Relaxed structures: Cmcm BaZnOS(001) on P-6m2 GaSe(0001)

2 cells of BaZnOS(001) on 4 of GaSe(0001), with [100] along [11-20]; the film is strained by +1.5% and −4.4% in the plane and +0.6% along its normal. The learned potential PET-MAD placed the film on the substrate, for up to three pairs of terminations. DFT then relaxed up to 6 Å on each side of the interface, with the rest of the substrate held and the rest of the film rigid, and the same atoms of each slab alone.

The interface (12 Ba, 32 Ga, 12 O, 12 S, 32 Se and 12 Zn atoms), relaxed in r2SCAN+rVV10:
112
Lattice="3.7598 0 0 0 13.0243 0 0 0 64" pbc="T T F"
Se 1.879 1.089 6.805
Se 3.759 4.345 6.805
Se 1.879 7.601 6.805
Se 3.759 10.857 6.805
Ga 3.757 0.003 7.967
Ga 1.877 3.259 7.967
Ga 3.757 6.515 7.967
Ga 1.877 9.771 7.967
Ga 0.001 0 10.408
Ga 1.881 3.256 10.408
Ga 0.001 6.512 10.408
Ga 1.881 9.768 10.408
Se 1.88 1.085 11.568
Se 0 4.341 11.568
Se 1.88 7.598 11.568
Se 0 10.854 11.568
Se 0 0 14.835
Se 1.88 3.256 14.835
Se 0 6.512 14.835
Se 1.88 9.768 14.835
Ga 0 2.171 15.993
Ga 1.88 5.427 15.993
Ga 0 8.683 15.993
Ga 1.88 11.939 15.993
Ga 0 2.171 18.424
Ga 1.88 5.427 18.424
Ga 0 8.683 18.424
Ga 1.88 11.939 18.424
Se 0 0 19.581
Se 1.88 3.256 19.581
Se 0 6.512 19.581
Se 1.88 9.768 19.581
Se 1.88 1.085 22.848
Se 0 4.341 22.848
Se 1.88 7.598 22.848
Se 0 10.854 22.848
Ga 0 0 24.006
Ga 1.88 3.256 24.006
Ga 0 6.512 24.006
Ga 1.88 9.768 24.006
Ga 0 0 26.438
Ga 1.88 3.256 26.438
Ga 0 6.512 26.438
Ga 1.88 9.768 26.438
Se 1.88 1.085 27.596
Se 0 4.341 27.596
Se 1.88 7.598 27.596
Se 0 10.854 27.596
Se 0 0 30.863
Se 1.88 3.256 30.863
Se 0 6.512 30.863
Se 1.88 9.768 30.863
Ga 0 2.173 32.028
Ga 1.88 5.428 32.016
Ga 0 8.678 31.988
Ga 1.88 11.944 32.036
Ga 0.002 8.705 34.384
Ga 0.001 2.158 34.464
Ga 1.881 5.391 34.459
Ga 1.881 11.964 34.482
Se 1.883 9.734 35.539
Se 1.881 3.251 35.635
Se 0.002 6.532 35.598
Se 0.002 0.013 35.652
S 0.01 10.553 38.265
Ba 1.891 7.889 38.745
Zn 1.89 11.646 38.888
O 0.011 6.726 40.008
O 1.891 12.832 40.287
Zn 1.892 1.408 41.389
S 0.012 2.704 41.389
S 1.891 9.223 41.546
Ba 1.892 5.212 41.582
Zn 0.012 7.93 41.579
Ba 0.011 11.821 41.702
O 0.012 6.682 43.088
O 1.892 0.289 43.169
Ba 0.013 1.629 44.634
S 1.891 4.187 44.632
Zn 0.011 5.463 44.633
Ba 1.892 8.141 44.634
S 0.012 10.7 44.632
Zn 1.891 11.976 44.633
O 1.891 0.202 46.169
O 0.011 6.714 46.169
Zn 1.892 1.46 47.699
S 0.012 2.736 47.697
Ba 1.891 5.297 47.699
Zn 0.013 7.973 47.699
S 1.892 9.248 47.697
Ba 0.011 11.809 47.699
O 1.892 0.211 49.235
O 0.012 6.723 49.235
Ba 0.013 1.629 50.763
S 1.891 4.187 50.761
Zn 0.011 5.463 50.762
Ba 1.892 8.141 50.763
S 0.012 10.7 50.761
Zn 1.891 11.976 50.762
O 0.009 6.794 52.239
O 1.887 0.163 52.314
Ba 1.891 5.313 53.712
Zn 1.89 1.424 53.802
S 0.009 2.725 53.807
Ba 0.014 11.718 53.833
Zn 0.012 7.91 54.031
S 1.892 9.219 53.968
O 0.011 6.309 55.141
O 1.888 0.267 55.406
Ba 0.012 1.523 56.592
Zn 0.01 5.179 56.608
S 1.89 4.061 57.249

The strained slab of Cmcm BaZnOS(001) alone (12 Ba, 12 O, 12 S and 12 Zn atoms), relaxed in r2SCAN+rVV10:
48
Lattice="3.7598 0 0 0 13.0243 0 0 0 33.6" pbc="T T F"
S 0.015 10.563 7.248
Ba 1.896 8.007 7.905
Zn 1.895 11.656 7.918
O 0.016 6.762 9.097
O 1.896 12.807 9.36
Zn 1.896 1.383 10.475
S 0.016 2.686 10.498
Ba 1.896 5.197 10.678
Zn 0.016 7.922 10.699
S 1.896 9.223 10.686
Ba 0.016 11.812 10.784
O 0.016 6.656 12.182
O 1.896 0.267 12.26
Ba 0.017 1.608 13.734
S 1.896 4.167 13.732
Zn 0.016 5.443 13.733
Ba 1.897 8.12 13.734
S 0.016 10.679 13.732
Zn 1.896 11.955 13.733
O 1.896 0.181 15.269
O 0.016 6.693 15.269
Zn 1.897 1.44 16.799
S 0.016 2.715 16.797
Ba 1.895 5.276 16.799
Zn 0.017 7.952 16.799
S 1.896 9.227 16.797
Ba 0.016 11.788 16.799
O 1.896 0.19 18.335
O 0.016 6.703 18.335
Ba 0.017 1.608 19.863
S 1.896 4.167 19.861
Zn 0.016 5.443 19.862
Ba 1.897 8.12 19.863
S 0.016 10.679 19.861
Zn 1.896 11.955 19.862
O 0.014 6.773 21.339
O 1.891 0.142 21.414
Ba 1.895 5.292 22.811
Zn 1.894 1.403 22.902
S 0.014 2.705 22.907
Ba 0.018 11.698 22.933
Zn 0.017 7.889 23.131
S 1.896 9.198 23.067
O 0.015 6.288 24.241
O 1.893 0.247 24.506
Ba 0.017 1.502 25.692
Zn 0.014 5.158 25.708
S 1.894 4.04 26.349

The interface (12 Ba, 32 Ga, 12 O, 12 S, 32 Se and 12 Zn atoms), relaxed in r2SCAN+rVV10:
112
Lattice="3.7598 0 0 0 13.0243 0 0 0 64" pbc="T T F"
Se 3.759 0.003 6.795
Se 1.879 3.259 6.795
Se 3.759 6.515 6.795
Se 1.879 9.771 6.795
Ga 3.758 2.173 7.956
Ga 1.878 5.429 7.956
Ga 3.758 8.685 7.956
Ga 1.878 11.941 7.956
Ga 0.001 2.171 10.397
Ga 1.881 5.427 10.397
Ga 0.001 8.683 10.397
Ga 1.881 11.939 10.397
Se 0 0 11.558
Se 1.88 3.256 11.558
Se 0 6.512 11.558
Se 1.88 9.768 11.558
Se 1.88 1.085 14.825
Se 0 4.341 14.825
Se 1.88 7.598 14.825
Se 0 10.854 14.825
Ga 0 0 15.983
Ga 1.88 3.256 15.983
Ga 0 6.512 15.983
Ga 1.88 9.768 15.983
Ga 0 0 18.415
Ga 1.88 3.256 18.415
Ga 0 6.512 18.415
Ga 1.88 9.768 18.415
Se 1.88 1.085 19.573
Se 0 4.341 19.573
Se 1.88 7.598 19.573
Se 0 10.854 19.573
Se 0 0 22.84
Se 1.88 3.256 22.84
Se 0 6.512 22.84
Se 1.88 9.768 22.84
Ga 0 2.171 23.997
Ga 1.88 5.427 23.997
Ga 0 8.683 23.997
Ga 1.88 11.939 23.997
Ga 0 2.171 26.428
Ga 1.88 5.427 26.428
Ga 0 8.683 26.428
Ga 1.88 11.939 26.428
Se 0 0 27.586
Se 1.88 3.256 27.586
Se 0 6.512 27.586
Se 1.88 9.768 27.586
Se 1.88 1.085 30.853
Se 0 4.341 30.853
Se 1.88 7.598 30.853
Se 0 10.854 30.853
Ga 0 0.011 31.985
Ga 1.88 3.261 32.018
Ga 0 6.508 32.009
Ga 1.88 9.765 32.011
Ga 0.001 0.034 34.398
Ga 0.002 6.513 34.429
Ga 1.881 3.295 34.46
Ga 1.882 9.732 34.455
Se 1.881 1.089 35.593
Se 0.001 4.356 35.626
Se 1.883 7.571 35.594
Se 0.002 10.904 35.559
S 0.018 8.894 38.309
Ba 1.899 11.545 38.777
Zn 1.898 7.784 38.9
O 0.019 12.723 40.023
O 1.9 6.615 40.312
S 0.02 3.724 41.417
Zn 1.9 5.02 41.419
Ba 1.9 1.219 41.603
S 1.899 10.235 41.58
Zn 0.02 11.527 41.604
Ba 0.02 7.636 41.722
O 0.02 12.78 43.108
O 1.9 6.145 43.192
Zn 0.02 0.971 44.657
S 1.9 2.247 44.656
Ba 0.021 4.805 44.658
Zn 1.899 7.483 44.657
S 0.02 8.759 44.656
Ba 1.901 11.318 44.658
O 1.9 6.233 46.193
O 0.02 12.745 46.193
Ba 1.899 1.138 47.723
S 0.02 3.698 47.721
Zn 1.901 4.974 47.723
Ba 0.02 7.65 47.723
S 1.9 10.211 47.721
Zn 0.021 11.486 47.723
O 1.9 6.223 49.259
O 0.02 12.735 49.259
Zn 0.02 0.971 50.786
S 1.9 2.247 50.785
Ba 0.021 4.805 50.787
Zn 1.899 7.483 50.786
S 0.02 8.759 50.785
Ba 1.901 11.318 50.787
O 1.895 6.271 52.338
O 0.018 12.665 52.263
Ba 1.899 1.121 53.736
S 0.018 3.709 53.831
Zn 1.898 5.01 53.826
Ba 0.022 7.74 53.857
S 1.9 10.24 53.991
Zn 0.021 11.549 54.055
O 0.019 0.125 55.165
O 1.897 6.167 55.43
Zn 0.018 1.255 56.632
Ba 0.021 4.911 56.616
S 1.898 2.373 57.273
